Relaxed structures from a DFT study of CHCHC(C)O adsorbed on Mo(321)

They can include metastable forms and reference structures, such as a clean host or a free molecule. Learned potentials proposed many of the starting structures, and made any amorphous part.

A slab (C4H2Mo66O), relaxed in rev-vdW-DF2 with the first 30 atoms held:
73
Lattice="9.9571 0 0 -1.9914 11.1768 0 0 0 25" pbc="T T F"
Mo 0 0 6
Mo 7.966 1.863 6
Mo 5.974 3.726 6
Mo 3.983 5.588 6
Mo 1.991 7.451 6
Mo 0 9.314 6
Mo 2.987 0.532 6.841
Mo 0.996 2.395 6.841
Mo 8.961 4.258 6.841
Mo 6.97 6.121 6.841
Mo 4.978 7.983 6.841
Mo 2.987 9.846 6.841
Mo 5.974 1.065 7.683
Mo 3.983 2.927 7.683
Mo 1.991 4.79 7.683
Mo 0 6.653 7.683
Mo 7.966 8.516 7.683
Mo 5.974 10.379 7.683
Mo 8.961 1.597 8.525
Mo 6.97 3.46 8.525
Mo 4.978 5.322 8.525
Mo 2.987 7.185 8.525
Mo 0.996 9.048 8.525
Mo -0.996 10.911 8.525
Mo 3.983 0.266 9.366
Mo 1.991 2.129 9.366
Mo 0 3.992 9.366
Mo 7.966 5.854 9.366
Mo 5.974 7.717 9.366
Mo 3.983 9.58 9.366
Mo 6.99 0.789 10.218
Mo 5.008 2.642 10.2
Mo 3.001 4.523 10.222
Mo 0.999 6.384 10.192
Mo -0.988 8.246 10.221
Mo 6.988 10.112 10.219
Mo 2.001 8.765 11.043
Mo 0.037 1.312 11.078
Mo 8.016 3.169 11.07
Mo 6.019 5.043 11.057
Mo 4.014 6.906 11.075
Mo 0.036 10.619 11.065
Mo 3.021 1.824 11.906
Mo 1.028 3.727 11.928
Mo -0.975 5.591 11.867
Mo 7.011 7.466 11.904
Mo 4.999 9.273 11.927
Mo 3.013 11.147 11.919
Mo 4.064 4.167 12.737
Mo 2.006 6.136 12.733
Mo 7.992 0.504 12.766
Mo 6.036 2.37 12.773
Mo -0.004 7.98 12.754
Mo 7.979 9.871 12.795
Mo 0.968 1.086 13.492
Mo 8.99 2.978 13.499
Mo 7.015 4.808 13.464
Mo 0.954 10.39 13.509
Mo 4.968 6.596 13.564
Mo 2.888 8.594 13.603
Mo 3.935 1.574 14.242
Mo 7.948 7.159 14.212
Mo 3.95 10.979 14.244
Mo 2.057 3.497 14.271
Mo -0.057 5.383 14.325
C 3.341 5.352 14.312
Mo 5.84 9.022 14.269
C 2.481 6.045 15.209
C 4.191 7.777 15.25
O 1.438 5.314 15.749
C 2.879 7.363 15.672
H 4.726 8.421 16.018
H 2.333 7.822 16.504

A slab (C4H2Mo66O), relaxed in rev-vdW-DF2 with the first 30 atoms held:
73
Lattice="9.9571 0 0 -1.9914 11.1768 0 0 0 25" pbc="T T F"
Mo 0 0 6
Mo 7.966 1.863 6
Mo 5.974 3.726 6
Mo 3.983 5.588 6
Mo 1.991 7.451 6
Mo 0 9.314 6
Mo 2.987 0.532 6.841
Mo 0.996 2.395 6.841
Mo 8.961 4.258 6.841
Mo 6.97 6.121 6.841
Mo 4.978 7.983 6.841
Mo 2.987 9.846 6.841
Mo 5.974 1.065 7.683
Mo 3.983 2.927 7.683
Mo 1.991 4.79 7.683
Mo 0 6.653 7.683
Mo 7.966 8.516 7.683
Mo 5.974 10.379 7.683
Mo 8.961 1.597 8.525
Mo 6.97 3.46 8.525
Mo 4.978 5.322 8.525
Mo 2.987 7.185 8.525
Mo 0.996 9.048 8.525
Mo -0.996 10.911 8.525
Mo 3.983 0.266 9.366
Mo 1.991 2.129 9.366
Mo 0 3.992 9.366
Mo 7.966 5.854 9.366
Mo 5.974 7.717 9.366
Mo 3.983 9.58 9.366
Mo 6.979 0.788 10.211
Mo 4.985 2.66 10.196
Mo 2.999 4.521 10.205
Mo 1.017 6.389 10.22
Mo -0.98 8.25 10.208
Mo 6.988 10.107 10.216
Mo 0.032 1.318 11.081
Mo 8.013 3.179 11.073
Mo 6.002 5.025 11.073
Mo 4.024 6.891 11.081
Mo 2.04 8.76 11.072
Mo 0.043 10.623 11.072
Mo 3.005 1.857 11.867
Mo 1.052 3.72 11.879
Mo -0.934 5.561 11.887
Mo 7.013 7.42 11.925
Mo 5.015 9.28 11.904
Mo 2.998 11.142 11.917
Mo 5.981 2.345 12.7
Mo 7.986 0.472 12.775
Mo 3.997 4.251 12.763
Mo 2.016 6.123 12.764
Mo 0.027 7.975 12.761
Mo 7.989 9.845 12.765
Mo 1.003 1.089 13.487
Mo 2.971 8.536 13.508
Mo 0.966 10.378 13.479
Mo 8.899 2.899 13.594
Mo 6.95 4.834 13.57
Mo 4.961 6.717 13.57
Mo 1.925 3.416 14.216
Mo -0.046 5.322 14.189
Mo 7.979 7.215 14.237
Mo 3.979 1.659 14.292
Mo 5.971 9.036 14.25
Mo 4.024 10.884 14.258
C 7.089 2.864 14.525
C 5.09 4.795 14.742
C 5.905 2.524 15.253
H 4.633 5.662 15.332
C 4.894 3.552 15.496
O 5.572 1.252 15.705
H 4.391 3.555 16.473

A slab (C4H2Mo66O), relaxed in rev-vdW-DF2 with the first 30 atoms held:
73
Lattice="9.9571 0 0 -1.9914 11.1768 0 0 0 25" pbc="T T F"
Mo 0 0 6
Mo 7.966 1.863 6
Mo 5.974 3.726 6
Mo 3.983 5.588 6
Mo 1.991 7.451 6
Mo 0 9.314 6
Mo 2.987 0.532 6.841
Mo 0.996 2.395 6.841
Mo 8.961 4.258 6.841
Mo 6.97 6.121 6.841
Mo 4.978 7.983 6.841
Mo 2.987 9.846 6.841
Mo 5.974 1.065 7.683
Mo 3.983 2.927 7.683
Mo 1.991 4.79 7.683
Mo 0 6.653 7.683
Mo 7.966 8.516 7.683
Mo 5.974 10.379 7.683
Mo 8.961 1.597 8.525
Mo 6.97 3.46 8.525
Mo 4.978 5.322 8.525
Mo 2.987 7.185 8.525
Mo 0.996 9.048 8.525
Mo -0.996 10.911 8.525
Mo 3.983 0.266 9.366
Mo 1.991 2.129 9.366
Mo 0 3.992 9.366
Mo 7.966 5.854 9.366
Mo 5.974 7.717 9.366
Mo 3.983 9.58 9.366
Mo 6.963 0.807 10.175
Mo 4.982 2.656 10.182
Mo 3.012 4.525 10.216
Mo 1.015 6.381 10.211
Mo -0.978 8.238 10.216
Mo 6.984 10.11 10.227
Mo 0.044 1.325 11.078
Mo 7.993 3.162 11.065
Mo 6.014 5.018 11.084
Mo 4.03 6.896 11.076
Mo 2.03 8.755 11.063
Mo 0.031 10.632 11.072
Mo 3.065 1.864 11.892
Mo 1.066 3.7 11.892
Mo -0.966 5.544 11.928
Mo 7.006 7.415 11.916
Mo 5.004 9.294 11.917
Mo 3.003 11.174 11.854
Mo 7.969 0.481 12.701
Mo 6.006 2.383 12.817
Mo 4.014 4.27 12.775
Mo 2.013 6.101 12.759
Mo 0.041 7.956 12.773
Mo 8.02 9.775 12.806
Mo 0.956 1.044 13.549
Mo 4.952 6.667 13.511
Mo 2.993 8.552 13.482
Mo 1.002 10.407 13.468
Mo 8.922 2.994 13.59
Mo 6.942 4.858 13.59
Mo 3.952 1.544 14.238
Mo 1.96 3.436 14.204
Mo 0.009 5.293 14.23
Mo 7.923 7.165 14.253
Mo 6.041 9.086 14.292
Mo 3.864 10.898 14.298
C 7.309 11.146 14.368
C 6.976 2.782 14.731
C 8.149 0.516 15.024
C 8.002 1.965 15.377
H 6.654 3.645 15.395
O 5.353 10.704 15.688
H 8.373 2.271 16.367

A slab (C4H2Mo66O), relaxed in rev-vdW-DF2 with the first 30 atoms held:
73
Lattice="9.9571 0 0 -1.9914 11.1768 0 0 0 25" pbc="T T F"
Mo 0 0 6
Mo 7.966 1.863 6
Mo 5.974 3.726 6
Mo 3.983 5.588 6
Mo 1.991 7.451 6
Mo 0 9.314 6
Mo 2.987 0.532 6.841
Mo 0.996 2.395 6.841
Mo 8.961 4.258 6.841
Mo 6.97 6.121 6.841
Mo 4.978 7.983 6.841
Mo 2.987 9.846 6.841
Mo 5.974 1.065 7.683
Mo 3.983 2.927 7.683
Mo 1.991 4.79 7.683
Mo 0 6.653 7.683
Mo 7.966 8.516 7.683
Mo 5.974 10.379 7.683
Mo 8.961 1.597 8.525
Mo 6.97 3.46 8.525
Mo 4.978 5.322 8.525
Mo 2.987 7.185 8.525
Mo 0.996 9.048 8.525
Mo -0.996 10.911 8.525
Mo 3.983 0.266 9.366
Mo 1.991 2.129 9.366
Mo 0 3.992 9.366
Mo 7.966 5.854 9.366
Mo 5.974 7.717 9.366
Mo 3.983 9.58 9.366
Mo 6.977 0.797 10.204
Mo 5.001 2.654 10.21
Mo 3.011 4.52 10.214
Mo 1.011 6.378 10.209
Mo -0.978 8.248 10.203
Mo 6.977 10.122 10.236
Mo 0.042 1.309 11.084
Mo 7.998 3.162 11.072
Mo 6.007 5.024 11.066
Mo 4.02 6.893 11.062
Mo 2.026 8.754 11.064
Mo 0.036 10.637 11.076
Mo 3.048 1.87 11.892
Mo 1.04 3.691 11.918
Mo -0.955 5.582 11.897
Mo 7.004 7.423 11.887
Mo 4.997 9.303 11.927
Mo 3.006 11.172 11.877
Mo 8.013 0.561 12.81
Mo 5.972 2.387 12.834
Mo 3.988 4.252 12.779
Mo 2.006 6.112 12.753
Mo 0.023 7.965 12.768
Mo 8.032 9.763 12.779
Mo 8.899 3.063 13.51
Mo 6.917 4.871 13.487
Mo 4.938 6.682 13.491
Mo 2.968 8.487 13.495
Mo 1.014 10.406 13.475
Mo 0.95 1.051 13.562
Mo 1.96 3.411 14.227
Mo -0.014 5.33 14.228
Mo 7.918 7.147 14.236
Mo 3.934 1.573 14.268
Mo 6.026 9.047 14.266
Mo 3.823 10.819 14.316
C 7.363 11.06 14.42
C 7.569 1.618 14.876
C 6.082 1.779 15.012
C 8.158 0.277 15.101
H 8.214 2.446 15.352
O 5.376 10.491 15.723
H 5.768 2.368 15.898
